Relaxed structures from a DFT study of the bcc Mo(001) / 6.7 Cl atoms per nm² / bcc Mo(001) junction

They can include metastable forms and reference structures, such as a clean host or a free molecule. Learned potentials proposed many of the starting structures, and made any amorphous part.

The stack (Cl4Mo87), relaxed in r2SCAN under constraints:
91
Lattice="7.0454 0 0 2.8181 8.4544 0 0 0 36" pbc="T T F"
Mo 4.932 0.705 6.5
Mo 0.705 2.114 6.5
Mo 3.523 3.523 6.5
Mo 6.341 4.932 6.5
Mo 2.114 6.341 6.5
Mo 4.932 7.75 6.5
Mo 0 0 8.075
Mo 2.818 1.409 8.075
Mo 5.636 2.818 8.075
Mo 1.409 4.227 8.075
Mo 4.227 5.636 8.075
Mo 7.045 7.045 8.075
Mo 4.932 0.705 9.651
Mo 0.705 2.114 9.651
Mo 3.523 3.523 9.651
Mo 6.341 4.932 9.651
Mo 2.114 6.341 9.651
Mo 4.932 7.75 9.651
Mo 2.825 1.401 11.16
Mo 5.629 2.826 11.16
Mo 8.439 4.234 11.209
Mo 4.222 5.636 11.224
Mo 7.051 7.046 11.224
Mo 2.834 8.448 11.209
Mo 0.705 2.114 12.746
Mo 4.939 0.692 12.752
Mo 3.515 3.535 12.752
Mo 6.357 4.945 12.844
Mo 4.915 7.736 12.844
Mo 2.114 6.341 12.873
Mo 2.803 1.39 14.136
Mo 5.651 2.837 14.136
Mo 8.428 4.293 14.371
Mo 4.198 5.628 14.425
Mo 7.075 7.054 14.425
Mo 2.845 8.389 14.371
Cl 3.957 0.478 16.112
Cl 6.474 1.566 16.114
Cl 1.981 2.66 16.114
Cl 4.498 3.749 16.112
Mo 6.465 5.081 16.122
Mo 2.113 6.341 16.116
Mo 4.808 7.6 16.123
Mo 8.425 4.297 17.844
Mo 4.194 5.622 17.793
Mo 7.079 7.06 17.794
Mo 2.848 8.384 17.844
Mo 2.798 1.394 18.089
Mo 5.656 2.833 18.089
Mo 6.359 4.944 19.382
Mo 2.113 6.341 19.356
Mo 4.913 7.737 19.382
Mo 4.936 0.692 19.483
Mo 0.704 2.113 19.49
Mo 3.518 3.535 19.483
Mo 8.44 4.234 21.022
Mo 4.221 5.637 21.002
Mo 7.052 7.045 21.002
Mo 2.833 8.448 21.022
Mo 2.825 1.402 21.079
Mo 5.629 2.825 21.079
Mo 4.928 0.697 22.586
Mo 0.704 2.113 22.588
Mo 3.526 3.529 22.586
Mo 6.343 4.94 22.565
Mo 2.113 6.341 22.565
Mo 4.929 7.741 22.565
Mo 2.819 1.408 24.183
Mo 5.636 2.819 24.183
Mo 8.452 4.231 24.17
Mo 4.227 5.637 24.171
Mo 7.046 7.044 24.171
Mo 2.82 8.45 24.17
Mo 4.932 0.704 25.735
Mo 0.704 2.113 25.735
Mo 3.523 3.522 25.735
Mo 6.341 4.932 25.735
Mo 2.113 6.341 25.735
Mo 4.932 7.75 25.735
Mo 0 0 27.311
Mo 2.818 1.409 27.311
Mo 5.636 2.818 27.311
Mo 1.409 4.227 27.311
Mo 4.227 5.636 27.311
Mo 7.045 7.045 27.311
Mo 4.932 0.704 28.886
Mo 0.704 2.113 28.886
Mo 3.523 3.522 28.886
Mo 6.341 4.932 28.886
Mo 2.113 6.341 28.886
Mo 4.932 7.75 28.886

The stack (Cl4Mo81), relaxed in r2SCAN under constraints:
85
Lattice="7.0454 0 0 2.8181 8.4544 0 0 0 36" pbc="T T F"
Mo 4.932 0.705 6.5
Mo 0.705 2.114 6.5
Mo 3.523 3.523 6.5
Mo 6.341 4.932 6.5
Mo 2.114 6.341 6.5
Mo 4.932 7.75 6.5
Mo 0 0 8.075
Mo 2.818 1.409 8.075
Mo 5.636 2.818 8.075
Mo 1.409 4.227 8.075
Mo 4.227 5.636 8.075
Mo 7.045 7.045 8.075
Mo 4.932 0.705 9.651
Mo 0.705 2.114 9.651
Mo 3.523 3.523 9.651
Mo 6.341 4.932 9.651
Mo 2.114 6.341 9.651
Mo 4.932 7.75 9.651
Mo 0 0 11.222
Mo 2.82 1.416 11.224
Mo 5.637 2.825 11.242
Mo 1.409 4.227 11.239
Mo 4.227 5.629 11.242
Mo 7.044 7.038 11.224
Mo 4.924 0.707 12.756
Mo 7.735 2.119 12.805
Mo 3.517 3.523 12.825
Mo 6.347 4.931 12.825
Mo 2.129 6.335 12.805
Mo 4.94 7.747 12.756
Mo 0 0 14.317
Mo 2.813 1.424 14.326
Mo 7.051 7.03 14.326
Mo 5.654 2.834 14.425
Mo 1.409 4.227 14.447
Mo 4.21 5.62 14.426
Mo 4.95 0.724 15.736
Mo 4.914 7.73 15.736
Mo 7.72 2.181 15.975
Mo 3.486 3.512 16.024
Mo 6.378 4.942 16.024
Mo 2.143 6.273 15.975
Cl 1.276 0.548 17.701
Cl 3.793 1.636 17.709
Mo 5.76 2.966 17.691
Mo 1.409 4.227 17.699
Mo 4.103 5.488 17.691
Cl 6.071 6.818 17.709
Cl 8.588 7.906 17.701
Mo 7.722 2.181 19.449
Mo 3.492 3.514 19.396
Mo 6.371 4.94 19.396
Mo 2.141 6.273 19.449
Mo 4.944 0.723 19.685
Mo 4.919 7.731 19.685
Mo 1.409 4.227 20.945
Mo 5.652 2.831 20.974
Mo 4.211 5.623 20.974
Mo 0 0 21.074
Mo 2.811 1.423 21.068
Mo 7.052 7.031 21.068
Mo 7.734 2.12 22.611
Mo 3.516 3.523 22.595
Mo 6.347 4.931 22.595
Mo 2.13 6.334 22.611
Mo 4.924 0.712 22.66
Mo 4.939 7.742 22.66
Mo 0 0 24.169
Mo 2.818 1.409 24.169
Mo 5.636 2.818 24.169
Mo 1.409 4.227 24.169
Mo 4.227 5.636 24.169
Mo 7.045 7.045 24.169
Mo 4.932 0.704 25.744
Mo 0.704 2.113 25.744
Mo 3.523 3.522 25.744
Mo 6.341 4.932 25.744
Mo 2.114 6.341 25.744
Mo 4.932 7.75 25.744
Mo 0 0 27.319
Mo 2.818 1.409 27.319
Mo 5.636 2.818 27.319
Mo 1.409 4.227 27.319
Mo 4.227 5.636 27.319
Mo 7.045 7.045 27.319

The stack (Cl4Mo86), relaxed in r2SCAN under constraints:
90
Lattice="7.0454 0 0 2.8181 8.4544 0 0 0 36" pbc="T T F"
Mo 4.932 0.705 6.5
Mo 0.705 2.114 6.5
Mo 3.523 3.523 6.5
Mo 6.341 4.932 6.5
Mo 2.114 6.341 6.5
Mo 4.932 7.75 6.5
Mo 0 0 8.075
Mo 2.818 1.409 8.075
Mo 5.636 2.818 8.075
Mo 1.409 4.227 8.075
Mo 4.227 5.636 8.075
Mo 7.045 7.045 8.075
Mo 4.932 0.705 9.651
Mo 0.705 2.114 9.651
Mo 3.523 3.523 9.651
Mo 6.341 4.932 9.651
Mo 2.114 6.341 9.651
Mo 4.932 7.75 9.651
Mo 2.817 1.406 11.221
Mo 5.636 2.818 11.214
Mo 1.41 4.23 11.221
Mo 4.226 5.641 11.239
Mo 7.045 7.045 11.225
Mo 2.819 8.45 11.239
Mo 4.934 0.698 12.807
Mo 7.744 2.113 12.77
Mo 3.528 3.523 12.77
Mo 6.339 4.938 12.807
Mo 9.154 6.342 12.82
Mo 4.937 7.749 12.82
Mo 2.852 1.418 14.326
Mo 5.636 2.818 14.326
Mo 8.42 4.218 14.326
Mo 7.031 0.005 14.408
Mo 4.242 5.631 14.408
Mo 7.045 7.045 14.413
Mo 7.715 2.114 15.811
Mo 3.558 3.523 15.811
Mo 4.916 0.688 15.958
Mo 6.356 4.948 15.958
Mo 9.127 6.336 16.038
Mo 4.963 7.755 16.038
Mo 5.636 2.818 17.317
Mo 4.349 5.695 17.628
Mo 7.045 7.045 17.597
Mo 9.742 8.395 17.628
Cl 1.981 1.178 17.673
Cl 2.246 4.458 17.673
Mo 5.001 0.517 19.242
Cl 3.945 2.663 19.217
Cl 7.327 2.973 19.217
Mo 6.272 5.12 19.242
Mo 2.148 6.308 19.272
Mo 4.897 7.783 19.272
Mo 7.045 7.045 20.839
Mo 4.254 5.645 20.859
Mo 9.836 8.446 20.859
Mo 5.636 2.818 21.011
Mo 2.837 1.374 21.06
Mo 8.436 4.263 21.06
Mo 9.155 6.368 22.436
Mo 4.935 7.723 22.436
Mo 4.91 0.711 22.47
Mo 0.731 2.066 22.505
Mo 3.496 3.571 22.505
Mo 6.363 4.926 22.47
Mo 7.045 7.045 24.038
Mo 0.009 0.004 24.051
Mo 2.835 1.402 24.092
Mo 5.636 2.818 24.061
Mo 8.437 4.234 24.092
Mo 4.219 5.632 24.051
Mo 4.932 0.705 25.62
Mo 0.705 2.114 25.62
Mo 3.523 3.523 25.62
Mo 6.341 4.932 25.62
Mo 2.114 6.341 25.62
Mo 4.932 7.75 25.62
Mo 0 0 27.196
Mo 2.818 1.409 27.196
Mo 5.636 2.818 27.196
Mo 1.409 4.227 27.196
Mo 4.227 5.636 27.196
Mo 7.045 7.045 27.196
Mo 4.932 0.705 28.771
Mo 0.705 2.114 28.771
Mo 3.523 3.523 28.771
Mo 6.341 4.932 28.771
Mo 2.114 6.341 28.771
Mo 4.932 7.75 28.771

The stack (Cl4Mo81), relaxed in r2SCAN under constraints:
85
Lattice="7.0454 0 0 2.8181 8.4544 0 0 0 36" pbc="T T F"
Mo 4.932 0.705 6.5
Mo 0.705 2.114 6.5
Mo 3.523 3.523 6.5
Mo 6.341 4.932 6.5
Mo 2.114 6.341 6.5
Mo 4.932 7.75 6.5
Mo 0 0 8.075
Mo 2.818 1.409 8.075
Mo 5.636 2.818 8.075
Mo 1.409 4.227 8.075
Mo 4.227 5.636 8.075
Mo 7.045 7.045 8.075
Mo 4.932 0.705 9.651
Mo 0.705 2.114 9.651
Mo 3.523 3.523 9.651
Mo 6.341 4.932 9.651
Mo 2.114 6.341 9.651
Mo 4.932 7.75 9.651
Mo 2.818 1.409 11.188
Mo 5.621 2.822 11.189
Mo 8.448 4.226 11.218
Mo 4.227 5.636 11.228
Mo 7.052 7.046 11.218
Mo 2.833 8.451 11.189
Mo 4.937 0.696 12.749
Mo 7.745 2.123 12.749
Mo 3.537 3.526 12.804
Mo 6.348 4.936 12.835
Mo 9.152 6.337 12.835
Mo 4.917 7.747 12.805
Mo 2.818 1.409 14.189
Mo 5.635 2.879 14.286
Mo 2.82 8.394 14.286
Mo 8.414 4.228 14.404
Mo 4.227 5.636 14.42
Mo 7.086 7.045 14.404
Mo 3.718 3.732 16.041
Mo 6.355 5.008 16.043
Mo 2.099 6.265 16.043
Mo 4.737 7.54 16.041
Cl 3.883 0.324 16.111
Cl 6.341 1.409 16.061
Cl 1.754 2.494 16.111
Mo 8.38 4.304 17.71
Mo 4.227 5.636 17.723
Mo 7.119 6.968 17.711
Mo 5.711 2.907 17.793
Mo 9.788 8.366 17.793
Cl 2.818 1.409 18.455
Mo 3.567 3.571 19.327
Mo 6.345 4.946 19.316
Mo 2.109 6.326 19.316
Mo 4.886 7.702 19.327
Mo 4.972 0.657 19.426
Mo 7.71 2.161 19.426
Mo 5.627 2.825 20.944
Mo 8.449 4.236 20.922
Mo 4.227 5.636 20.899
Mo 7.05 7.037 20.922
Mo 2.826 8.447 20.944
Mo 2.818 1.409 20.987
Mo 4.937 0.703 22.512
Mo 7.744 2.115 22.512
Mo 3.519 3.528 22.51
Mo 6.343 4.931 22.492
Mo 9.156 6.341 22.492
Mo 4.934 7.744 22.51
Mo 0 0 24.076
Mo 2.818 1.409 24.076
Mo 5.636 2.818 24.076
Mo 1.409 4.227 24.076
Mo 4.227 5.636 24.076
Mo 7.045 7.045 24.076
Mo 4.931 0.704 25.652
Mo 0.704 2.114 25.652
Mo 3.522 3.523 25.652
Mo 6.34 4.932 25.652
Mo 2.113 6.341 25.652
Mo 4.931 7.75 25.652
Mo 0 0 27.227
Mo 2.818 1.409 27.227
Mo 5.636 2.818 27.227
Mo 1.409 4.227 27.227
Mo 4.227 5.636 27.227
Mo 7.045 7.045 27.227

The stack (Cl4Mo86), relaxed in r2SCAN under constraints:
90
Lattice="7.0454 0 0 2.8181 8.4544 0 0 0 36" pbc="T T F"
Mo 4.932 0.705 6.5
Mo 0.705 2.114 6.5
Mo 3.523 3.523 6.5
Mo 6.341 4.932 6.5
Mo 2.114 6.341 6.5
Mo 4.932 7.75 6.5
Mo 0 0 8.075
Mo 2.818 1.409 8.075
Mo 5.636 2.818 8.075
Mo 1.409 4.227 8.075
Mo 4.227 5.636 8.075
Mo 7.045 7.045 8.075
Mo 4.932 0.705 9.651
Mo 0.705 2.114 9.651
Mo 3.523 3.523 9.651
Mo 6.341 4.932 9.651
Mo 2.114 6.341 9.651
Mo 4.932 7.75 9.651
Mo 2.815 1.405 11.223
Mo 5.639 2.813 11.21
Mo 1.419 4.217 11.193
Mo 4.222 5.632 11.228
Mo 7.044 7.039 11.21
Mo 2.818 8.447 11.228
Mo 4.928 0.726 12.814
Mo 0.705 2.098 12.796
Mo 3.506 3.535 12.828
Mo 6.355 4.894 12.769
Mo 9.154 6.353 12.789
Mo 4.94 7.742 12.799
Mo 8.433 4.226 14.227
Mo 7.071 7.056 14.338
Mo 2.798 1.399 14.381
Mo 5.612 2.768 14.385
Mo 4.247 5.598 14.368
Mo 2.837 8.438 14.384
Mo 2.275 6.415 15.947
Mo 4.939 0.704 15.97
Mo 7.706 2.112 15.955
Mo 3.474 3.427 16.033
Mo 4.894 7.889 15.981
Cl 5.963 5.743 16.088
Cl 8.337 4.324 16.68
Mo 0.015 0.014 17.529
Mo 2.784 1.381 17.582
Mo 5.477 2.7 17.575
Mo 4.079 5.618 17.733
Cl 7.077 6.91 18.488
Mo 4.907 0.711 19.1
Cl 6.726 4.151 19.071
Mo 0.764 1.976 19.181
Mo 3.452 3.544 19.208
Mo 2.268 6.397 19.236
Mo 4.94 7.738 19.224
Mo 7.048 0.032 20.771
Mo 2.812 1.407 20.783
Mo 5.59 2.855 20.804
Mo 8.448 4.216 20.829
Mo 4.203 5.634 20.839
Mo 7.042 7.029 20.953
Mo 4.923 0.688 22.341
Mo 7.743 2.121 22.37
Mo 3.532 3.507 22.361
Mo 6.326 4.963 22.411
Mo 2.142 6.326 22.374
Mo 4.928 7.763 22.373
Mo 7.042 0.003 23.939
Mo 2.812 1.417 23.946
Mo 5.638 2.823 23.952
Mo 1.41 4.232 23.952
Mo 4.219 5.638 23.969
Mo 7.037 7.056 23.993
Mo 4.933 0.706 25.521
Mo 0.706 2.115 25.521
Mo 3.524 3.524 25.521
Mo 6.342 4.934 25.521
Mo 2.115 6.343 25.521
Mo 4.933 7.752 25.521
Mo 0.002 0.002 27.097
Mo 2.82 1.411 27.097
Mo 5.638 2.82 27.097
Mo 1.411 4.229 27.097
Mo 4.229 5.638 27.097
Mo 7.047 7.047 27.097
Mo 4.933 0.706 28.672
Mo 0.706 2.115 28.672
Mo 3.524 3.524 28.672
Mo 6.342 4.934 28.672
Mo 2.115 6.343 28.672
Mo 4.933 7.752 28.672

The stack (Cl4Mo85), relaxed in r2SCAN under constraints:
89
Lattice="7.0454 0 0 2.8181 8.4544 0 0 0 36" pbc="T T F"
Mo 4.932 0.705 6.5
Mo 0.705 2.114 6.5
Mo 3.523 3.523 6.5
Mo 6.341 4.932 6.5
Mo 2.114 6.341 6.5
Mo 4.932 7.75 6.5
Mo 0 0 8.075
Mo 2.818 1.409 8.075
Mo 5.636 2.818 8.075
Mo 1.409 4.227 8.075
Mo 4.227 5.636 8.075
Mo 7.045 7.045 8.075
Mo 4.932 0.705 9.651
Mo 0.705 2.114 9.651
Mo 3.523 3.523 9.651
Mo 6.341 4.932 9.651
Mo 2.114 6.341 9.651
Mo 4.932 7.75 9.651
Mo 0.012 0.004 11.18
Mo 2.816 1.412 11.211
Mo 5.622 2.826 11.184
Mo 8.448 4.22 11.215
Mo 4.229 5.638 11.237
Mo 7.051 7.054 11.222
Mo 4.907 0.734 12.778
Mo 0.724 2.105 12.815
Mo 3.525 3.51 12.796
Mo 6.332 4.914 12.815
Mo 2.115 6.34 12.811
Mo 4.941 7.753 12.796
Mo 5.685 2.856 14.248
Mo 9.839 8.394 14.217
Mo 2.77 1.416 14.307
Mo 1.438 4.267 14.384
Mo 4.224 5.634 14.386
Mo 7.003 7.081 14.401
Mo 3.463 3.567 15.883
Mo 4.893 7.637 15.921
Mo 6.267 4.991 15.969
Mo 2.142 6.193 16.003
Cl 8.29 8.411 16.126
Cl 6.619 2.722 16.603
Cl 3.861 1.821 17.441
Cl 1.089 0.615 17.49
Mo 8.362 4.215 17.577
Mo 4.152 5.555 17.619
Mo 6.984 6.922 17.634
Mo 3.411 3.46 19.154
Mo 6.239 4.872 19.184
Mo 9.073 6.262 19.177
Mo 4.807 7.626 19.181
Mo 4.78 0.587 19.329
Mo 7.65 2.095 19.327
Mo 8.366 4.157 20.739
Mo 2.697 1.326 20.793
Mo 5.544 2.767 20.771
Mo 4.123 5.566 20.759
Mo 6.925 6.961 20.755
Mo 9.716 8.364 20.784
Mo 3.403 3.449 22.336
Mo 6.226 4.851 22.336
Mo 9.05 6.267 22.335
Mo 4.825 7.668 22.342
Mo 4.822 0.632 22.369
Mo 7.626 2.036 22.365
Mo 2.704 1.334 23.911
Mo 5.526 2.745 23.915
Mo 8.345 4.154 23.907
Mo 4.116 5.56 23.918
Mo 6.931 6.969 23.911
Mo 9.748 8.376 23.917
Mo 4.819 0.629 25.494
Mo 7.637 2.038 25.494
Mo 3.41 3.447 25.494
Mo 6.228 4.856 25.494
Mo 9.046 6.265 25.494
Mo 4.819 7.674 25.494
Mo 2.705 1.334 27.069
Mo 5.524 2.743 27.069
Mo 8.342 4.152 27.069
Mo 4.114 5.561 27.069
Mo 6.933 6.97 27.069
Mo 9.751 8.379 27.069
Mo 4.819 0.629 28.644
Mo 7.637 2.038 28.644
Mo 3.41 3.447 28.644
Mo 6.228 4.856 28.644
Mo 9.046 6.265 28.644
Mo 4.819 7.674 28.644

The stack (Cl4Mo86), relaxed in r2SCAN under constraints:
90
Lattice="7.0454 0 0 2.8181 8.4544 0 0 0 36" pbc="T T F"
Mo 4.932 0.705 6.5
Mo 0.705 2.114 6.5
Mo 3.523 3.523 6.5
Mo 6.341 4.932 6.5
Mo 2.114 6.341 6.5
Mo 4.932 7.75 6.5
Mo 0 0 8.075
Mo 2.818 1.409 8.075
Mo 5.636 2.818 8.075
Mo 1.409 4.227 8.075
Mo 4.227 5.636 8.075
Mo 7.045 7.045 8.075
Mo 4.932 0.705 9.651
Mo 0.705 2.114 9.651
Mo 3.523 3.523 9.651
Mo 6.341 4.932 9.651
Mo 2.114 6.341 9.651
Mo 4.932 7.75 9.651
Mo 7.044 0.002 11.227
Mo 2.822 1.414 11.225
Mo 5.639 2.824 11.243
Mo 1.412 4.227 11.235
Mo 4.227 5.634 11.236
Mo 7.044 7.041 11.227
Mo 4.921 0.704 12.762
Mo 7.738 2.115 12.807
Mo 3.516 3.523 12.82
Mo 6.344 4.934 12.815
Mo 2.121 6.331 12.801
Mo 4.932 7.749 12.768
Mo 2.814 1.424 14.334
Mo 2.819 8.437 14.334
Mo 5.657 2.837 14.416
Mo 1.419 4.238 14.417
Mo 4.221 5.633 14.404
Mo 7.015 7.034 14.355
Mo 4.932 0.73 15.754
Mo 4.884 7.714 15.81
Mo 7.713 2.145 15.986
Mo 3.495 3.535 15.998
Mo 6.353 4.952 15.991
Mo 2.126 6.282 15.959
Mo 5.739 2.945 17.625
Mo 1.438 4.261 17.609
Mo 4.265 5.606 17.554
Cl 1.063 0.47 17.693
Cl 3.665 1.627 17.705
Cl 8.085 7.675 17.656
Cl 5.516 7.121 19.11
Mo 6.493 4.919 19.223
Mo 3.569 3.617 19.255
Mo 2.183 6.344 19.303
Mo 0.767 2.237 19.361
Mo 5.129 0.859 19.538
Mo 1.524 4.343 20.835
Mo 4.31 5.77 20.846
Mo 5.777 2.968 20.859
Mo 0.114 0.129 20.992
Mo 2.955 1.551 20.984
Mo 7.146 7.144 20.987
Mo 3.632 3.629 22.436
Mo 5.072 0.813 22.502
Mo 0.818 2.238 22.484
Mo 6.46 5.061 22.46
Mo 2.253 6.453 22.461
Mo 5.044 7.894 22.501
Mo 5.764 2.948 24.031
Mo 1.535 4.358 24.026
Mo 4.358 5.76 24.047
Mo 0.116 0.122 24.068
Mo 2.94 1.538 24.074
Mo 7.172 7.166 24.056
Mo 5.057 0.825 25.618
Mo 0.829 2.234 25.618
Mo 3.647 3.643 25.618
Mo 6.466 5.052 25.618
Mo 2.238 6.461 25.618
Mo 5.057 7.87 25.618
Mo 0.125 0.12 27.193
Mo 2.943 1.529 27.193
Mo 5.761 2.938 27.193
Mo 1.534 4.348 27.193
Mo 4.352 5.757 27.193
Mo 7.17 7.166 27.193
Mo 5.057 0.825 28.769
Mo 0.829 2.234 28.769
Mo 3.647 3.643 28.769
Mo 6.466 5.052 28.769
Mo 2.238 6.461 28.769
Mo 5.057 7.87 28.769

The stack (Cl4Mo85), relaxed in r2SCAN under constraints:
89
Lattice="7.0454 0 0 2.8181 8.4544 0 0 0 36" pbc="T T F"
Mo 4.932 0.705 6.5
Mo 0.705 2.114 6.5
Mo 3.523 3.523 6.5
Mo 6.341 4.932 6.5
Mo 2.114 6.341 6.5
Mo 4.932 7.75 6.5
Mo 0 0 8.075
Mo 2.818 1.409 8.075
Mo 5.636 2.818 8.075
Mo 1.409 4.227 8.075
Mo 4.227 5.636 8.075
Mo 7.045 7.045 8.075
Mo 4.932 0.705 9.651
Mo 0.705 2.114 9.651
Mo 3.523 3.523 9.651
Mo 6.341 4.932 9.651
Mo 2.114 6.341 9.651
Mo 4.932 7.75 9.651
Mo 2.818 1.403 11.212
Mo 5.616 2.813 11.181
Mo 8.442 4.216 11.222
Mo 4.222 5.632 11.242
Mo 7.054 7.053 11.215
Mo 2.83 8.445 11.176
Mo 4.925 0.701 12.803
Mo 7.746 2.112 12.774
Mo 3.534 3.519 12.816
Mo 6.348 4.938 12.842
Mo 9.156 6.351 12.819
Mo 4.934 7.761 12.804
Mo 5.633 2.833 14.211
Mo 9.854 8.428 14.206
Mo 2.801 1.393 14.27
Mo 8.427 4.217 14.411
Mo 4.222 5.64 14.401
Mo 7.054 7.037 14.385
Mo 4.978 7.61 15.946
Mo 3.635 3.767 15.981
Mo 6.333 4.974 16.044
Mo 2.122 6.356 16.006
Cl 1.581 2.467 16.16
Cl 7.007 0.134 16.619
Cl 5.669 2.677 16.647
Cl 3.432 0.732 17.469
Mo 7.134 6.944 17.599
Mo 1.52 4.335 17.708
Mo 4.287 5.7 17.716
Mo 6.429 5.023 19.198
Mo 2.197 6.44 19.214
Mo 4.991 7.843 19.247
Mo 3.648 3.654 19.278
Mo 5.01 0.741 19.378
Mo 0.82 2.277 19.358
Mo 0.112 0.074 20.786
Mo 2.906 1.532 20.812
Mo 5.751 2.895 20.791
Mo 1.513 4.324 20.782
Mo 4.318 5.707 20.805
Mo 7.126 7.146 20.777
Mo 5.038 0.802 22.4
Mo 0.794 2.206 22.4
Mo 3.617 3.615 22.394
Mo 6.433 5.018 22.365
Mo 2.217 6.445 22.367
Mo 5.035 7.845 22.378
Mo 0.093 0.09 23.948
Mo 2.918 1.495 23.943
Mo 5.74 2.912 23.949
Mo 1.513 4.317 23.947
Mo 7.139 7.131 23.94
Mo 4.324 5.729 23.954
Mo 5.029 0.794 25.527
Mo 0.802 2.203 25.527
Mo 3.62 3.612 25.527
Mo 6.438 5.021 25.527
Mo 2.211 6.43 25.527
Mo 5.029 7.839 25.527
Mo 0.097 0.089 27.103
Mo 2.915 1.498 27.103
Mo 5.733 2.907 27.103
Mo 1.506 4.317 27.103
Mo 4.324 5.726 27.103
Mo 7.142 7.135 27.103
Mo 5.029 0.794 28.678
Mo 0.802 2.203 28.678
Mo 3.62 3.612 28.678
Mo 6.438 5.021 28.678
Mo 2.211 6.43 28.678
Mo 5.029 7.839 28.678

The stack (Cl4Mo86), relaxed in r2SCAN under constraints:
90
Lattice="7.0454 0 0 2.8181 8.4544 0 0 0 36" pbc="T T F"
Mo 4.932 0.705 6.5
Mo 0.705 2.114 6.5
Mo 3.523 3.523 6.5
Mo 6.341 4.932 6.5
Mo 2.114 6.341 6.5
Mo 4.932 7.75 6.5
Mo 0 0 8.075
Mo 2.818 1.409 8.075
Mo 5.636 2.818 8.075
Mo 1.409 4.227 8.075
Mo 4.227 5.636 8.075
Mo 7.045 7.045 8.075
Mo 4.932 0.705 9.651
Mo 0.705 2.114 9.651
Mo 3.523 3.523 9.651
Mo 6.341 4.932 9.651
Mo 2.114 6.341 9.651
Mo 4.932 7.75 9.651
Mo 0.001 0.002 11.218
Mo 2.82 1.408 11.233
Mo 5.636 2.817 11.224
Mo 8.453 4.227 11.218
Mo 4.231 5.639 11.219
Mo 7.047 7.05 11.238
Mo 4.937 0.708 12.813
Mo 7.744 2.111 12.811
Mo 3.519 3.518 12.777
Mo 6.342 4.926 12.778
Mo 9.158 6.346 12.798
Mo 4.927 7.756 12.816
Mo 1.415 4.226 14.337
Mo 4.201 5.63 14.316
Mo 7.044 0.002 14.385
Mo 2.81 1.431 14.397
Mo 5.647 2.815 14.379
Mo 7.063 7.052 14.404
Mo 6.367 4.928 15.803
Mo 3.503 3.496 15.861
Mo 2.142 6.373 15.934
Mo 4.906 0.704 16.004
Mo 7.725 2.119 15.968
Mo 4.888 7.764 16.003
Mo 1.47 4.199 17.305
Mo 7.008 0.037 17.527
Mo 2.77 1.39 17.576
Cl 4.98 5.918 17.594
Mo 7.131 7.124 17.572
Cl 5.569 2.944 18.624
Mo 4.883 0.743 19.207
Mo 0.726 1.983 19.19
Cl 3.144 4.366 19.201
Cl 7.187 5.164 19.239
Mo 9.22 6.598 19.209
Mo 4.911 7.834 19.222
Mo 7.044 0.027 20.831
Mo 2.819 1.404 20.845
Mo 7.061 7.045 20.87
Mo 1.457 4.169 21.01
Mo 4.219 5.697 21.043
Mo 5.654 2.815 21.06
Mo 4.95 0.716 22.422
Mo 7.753 2.139 22.448
Mo 4.952 7.79 22.415
Mo 3.562 3.495 22.508
Mo 6.328 4.962 22.501
Mo 2.155 6.357 22.457
Mo 0.013 0.014 24.024
Mo 2.844 1.424 24.043
Mo 7.05 7.055 24.039
Mo 5.669 2.825 24.09
Mo 1.428 4.239 24.051
Mo 4.229 5.656 24.079
Mo 4.95 0.722 25.611
Mo 0.722 2.131 25.611
Mo 3.541 3.54 25.611
Mo 6.359 4.949 25.611
Mo 2.132 6.358 25.611
Mo 4.95 7.767 25.611
Mo 0.018 0.017 27.186
Mo 2.836 1.426 27.186
Mo 5.654 2.835 27.186
Mo 1.427 4.244 27.186
Mo 4.245 5.653 27.186
Mo 7.063 7.062 27.186
Mo 4.95 0.722 28.761
Mo 0.722 2.131 28.761
Mo 3.541 3.54 28.761
Mo 6.359 4.949 28.761
Mo 2.132 6.358 28.761
Mo 4.95 7.767 28.761
